Relaxed surfaces of CaTe2LaNa6 (P4/nmm)

Miller indices refer to the conventional cell with roughly a = 4.5 Å, c = 36.1 Å. A slab's termination, or an adsorbate's site, needn't be the most stable one. Unless it was free, the lattice is the bulk crystal's, which may come from another functional.

A (001) slab (2 Ca, 2 La, 12 Na and 4 Te atoms), relaxed in r2SCAN with the first 13 atoms held:
20
Lattice="4.5037 0 0 0 4.5037 0 0 0 49.4518" pbc="T T F"
Na 1.126 1.126 13.518
Na 3.378 3.378 15.477
Na 1.126 1.126 17.404
Na 3.378 3.378 19.348
Na 1.126 1.126 21.275
Na 3.378 3.378 23.233
Na 1.126 1.126 25.169
Na 3.378 3.378 27.225
Na 1.126 1.126 28.932
La 3.378 3.378 31.895
Te 1.126 1.126 32.011
Ca 1.126 1.126 35.187
Te 3.378 3.378 35.157
Na 3.378 3.378 7.685
Na 1.126 1.126 9.611
Na 3.378 3.378 11.554
Te 1.126 1.126 38.313
Ca 3.378 3.378 38.408
La 1.126 1.126 41.44
Te 3.378 3.378 41.709

A (001) slab (2 Ca, 2 La, 12 Na and 4 Te atoms), relaxed in r2SCAN with the first 15 atoms held:
20
Lattice="4.5037 0 0 0 4.5037 0 0 0 50.3598" pbc="T T F"
Na 1.126 1.126 13.641
Na 3.378 3.378 15.585
Na 1.126 1.126 17.512
Na 3.378 3.378 19.471
Na 1.126 1.126 21.406
Na 3.378 3.378 23.462
Na 1.126 1.126 25.169
La 3.378 3.378 28.133
Te 1.126 1.126 28.249
Ca 1.126 1.126 31.424
Te 3.378 3.378 31.395
Te 1.126 1.126 34.607
Ca 3.378 3.378 34.578
Te 3.378 3.378 37.753
La 1.126 1.126 37.869
Na 3.378 3.378 7.789
Na 1.126 1.126 9.723
Na 3.378 3.378 11.672
Na 3.378 3.378 40.793
Na 1.126 1.126 42.269

A (110) slab (8 Ca, 8 La, 48 Na and 16 Te atoms), relaxed in r2SCAN with the first 40 atoms held:
80
Lattice="6.3692 0 0 0 36.7754 0 0 0 25.1938" pbc="T T F"
Te 0 1.606 11.005
Ca 3.185 1.577 11.005
Te 3.185 4.752 11.005
La 0 4.868 11.005
Na 3.185 7.832 11.005
Na 0 9.539 11.005
Na 3.185 11.594 11.005
Na 0 13.53 11.005
Na 3.185 15.489 11.005
Na 0 17.416 11.005
Na 3.185 19.36 11.005
Na 0 21.287 11.005
Na 3.185 23.245 11.005
Na 0 25.181 11.005
Na 3.185 27.236 11.005
Na 0 28.944 11.005
La 3.185 31.907 11.005
Te 0 32.023 11.005
Ca 0 35.199 11.005
Te 3.185 35.169 11.005
Ca 0 1.577 14.189
Te 3.185 1.606 14.189
Te 0 4.752 14.189
La 3.185 4.868 14.189
Na 0 7.832 14.189
Na 3.185 9.539 14.189
Na 0 11.594 14.189
Na 3.185 13.53 14.189
Na 0 15.489 14.189
Na 3.185 17.416 14.189
Na 0 19.36 14.189
Na 3.185 21.287 14.189
Na 0 23.245 14.189
Na 3.185 25.181 14.189
Na 0 27.236 14.189
Na 3.185 28.944 14.189
La 0 31.907 14.189
Te 3.185 32.023 14.189
Te 0 35.169 14.189
Ca 3.185 35.199 14.189
Te 0 4.688 7.594
Te 3.185 32.087 7.594
Te 3.185 1.563 7.73
Te 0 35.213 7.73
Ca 0 1.572 7.941
Na 3.185 9.478 7.927
Na 0 27.297 7.927
Ca 3.185 35.203 7.941
La 3.185 4.73 7.97
Na 0 11.553 7.994
Na 3.185 13.503 7.975
Na 0 15.464 7.973
Na 3.185 17.413 7.967
Na 0 19.363 7.967
Na 3.185 21.312 7.973
Na 0 23.272 7.975
Na 3.185 25.223 7.994
La 0 32.046 7.97
Na 0 7.708 8.118
Na 3.185 29.068 8.118
Na 3.185 7.708 17.076
Na 0 29.068 17.076
La 0 4.73 17.224
Na 3.185 11.553 17.2
Na 0 13.503 17.218
Na 3.185 15.464 17.221
Na 0 17.413 17.227
Na 3.185 19.363 17.227
Na 0 21.312 17.221
Na 3.185 23.272 17.218
Na 0 25.223 17.2
La 3.185 32.046 17.224
Ca 3.185 1.572 17.253
Na 0 9.478 17.267
Na 3.185 27.297 17.267
Ca 0 35.203 17.253
Te 0 1.563 17.464
Te 3.185 35.213 17.464
Te 3.185 4.688 17.6
Te 0 32.087 17.6

A (111) slab (8 Ca, 8 La, 48 Na and 16 Te atoms), relaxed in r2SCAN with the first 29 atoms held:
80
Lattice="6.3692 0 0 3.1846 36.913 0 0 0 28.1535" pbc="T T F"
Na 6.369 20.795 11.829
Na 3.185 22.747 11.998
Na 6.369 24.675 12.165
Na 3.185 26.723 12.342
Na 6.369 28.423 12.489
La 3.185 31.376 12.745
Te 6.369 31.492 12.755
Te 3.185 34.626 13.027
Ca 6.369 34.655 13.029
Te 3.185 0.913 13.304
Ca 6.369 0.884 13.301
Te 6.369 4.048 13.575
La 3.185 4.163 13.585
Na 6.369 7.116 13.841
Na 3.185 8.816 13.988
Na 6.369 10.864 14.165
Na 3.185 12.793 14.332
Na 6.369 14.744 14.501
Na 3.185 16.664 14.668
Na 6.369 18.601 14.835
Na 3.185 20.521 15.002
Na 6.369 22.472 15.171
Na 3.185 24.4 15.338
Na 6.369 26.448 15.515
Na 3.185 28.149 15.662
La 6.369 31.101 15.918
Te 3.185 31.217 15.928
Ca 3.185 34.381 16.202
Te 6.369 34.351 16.199
Na 5.63 11.255 8.283
Na 2.433 13.262 8.353
Na 5.623 15.148 8.452
Na 2.454 17.109 8.615
Na 5.661 19.052 8.729
Na 2.527 21.022 8.884
Na 5.771 23.002 8.998
Na 2.673 24.957 9.191
Na 5.967 27.024 9.306
Te 3.157 31.844 9.359
Na 2.839 28.79 9.63
La 6.333 31.79 9.733
Te 6.358 34.959 9.772
Te 6.367 1.154 10.037
Ca 3.172 34.923 9.979
Te 3.19 4.287 10.168
Ca 3.183 1.15 10.25
La 6.378 4.288 10.546
Na 3.318 7.283 10.86
Na 6.492 9.009 10.977
Na 3.232 11.051 11.13
Na 6.419 13.009 11.313
Na 3.24 14.967 11.47
Na 6.414 16.892 11.599
Na 3.215 18.854 11.764
Te 6.38 0.622 16.433
Ca 3.197 0.592 16.498
Te 3.202 3.749 16.717
La 6.394 3.852 16.786
Na 3.604 6.805 16.835
Na 6.874 8.59 17.042
Na 3.833 10.6 17.131
Na 7.09 12.466 17.397
Na 3.95 14.456 17.49
Na 7.148 16.399 17.664
Na 3.952 18.347 17.833
Na 7.102 20.299 17.994
Na 3.854 22.249 18.169
Na 6.949 24.188 18.318
Na 6.762 28.019 18.545
Na 3.638 26.243 18.561
La 3.235 30.988 18.955
Te 6.41 30.978 19.331
Ca 6.395 34.117 19.255
Ca 6.395 0.343 19.5
Te 3.209 34.119 19.461
Te 3.212 0.311 19.736
La 3.22 3.495 19.742
Na 6.263 6.447 19.728
Na 3.083 8.124 19.927
Te 6.408 3.408 20.152

A (112) slab (8 Ca, 8 La, 48 Na and 16 Te atoms), relaxed in r2SCAN with the first 30 atoms held:
80
Lattice="6.3692 0 0 0 37.3228 0 0 0 28.0143" pbc="T T F"
Na 0 12.516 11.93
La 0 31.167 11.928
Te 3.185 31.282 11.948
Na 3.185 14.446 12.265
Te 0 34.381 12.485
Ca 3.185 34.411 12.49
Na 0 16.345 12.593
Na 3.185 18.261 12.925
Ca 0 0.195 13.028
Te 3.185 0.224 13.033
Na 0 20.159 13.254
Te 0 3.324 13.57
La 3.185 3.438 13.59
Na 3.185 22.089 13.588
Na 0 23.996 13.919
Na 0 6.358 14.096
Na 3.185 26.022 14.269
Na 3.185 8.04 14.387
Na 0 27.704 14.561
Na 0 10.066 14.738
Na 3.185 11.973 15.068
La 3.185 30.624 15.066
Te 0 30.738 15.086
Na 0 13.903 15.402
Te 3.185 33.838 15.623
Ca 0 33.867 15.628
Na 3.185 15.801 15.731
Na 0 17.717 16.063
Te 0 37.004 16.171
Ca 3.185 36.974 16.166
Na 0 7.179 8.304
Na 3.185 9.236 8.437
Na 3.185 27.217 8.383
Te 0 31.92 8.584
Na 0 11.063 8.675
Na 0 28.87 8.74
Na 3.185 12.988 9.009
La 3.185 31.788 8.96
Na 0 14.922 9.267
Te 3.185 34.955 9.267
Ca 0 34.921 9.466
Na 3.185 16.848 9.595
Te 0 0.716 9.788
Na 0 18.766 9.921
Ca 3.185 0.678 10.003
Te 3.185 3.788 10.226
Na 3.185 20.681 10.268
La 0 3.808 10.542
Na 0 22.636 10.543
Na 3.185 6.745 11.043
Na 3.185 24.474 10.976
Na 0 26.469 11.201
Na 0 8.581 11.389
Na 3.185 28.247 11.589
Na 3.185 10.576 11.746
Na 3.185 19.659 16.27
Na 0 21.596 16.578
Te 3.185 2.791 16.712
La 0 2.866 16.764
Na 3.185 5.862 16.909
Na 3.185 23.563 17.013
Na 0 25.605 17.228
Na 0 7.456 17.48
Na 3.185 27.283 17.519
Na 3.185 9.526 17.715
Na 0 11.455 18.062
La 0 30.258 18.084
Na 3.185 13.381 18.394
Te 3.185 30.194 18.461
Ca 3.185 33.304 18.636
Na 0 15.318 18.738
Te 0 33.34 18.858
Na 3.185 17.272 19.006
Ca 0 36.482 19.184
Na 0 19.217 19.319
Te 3.185 36.337 19.395
Na 3.185 21.061 19.564
La 3.185 2.089 19.672
Na 0 23.083 19.749
Te 0 2.236 20.032
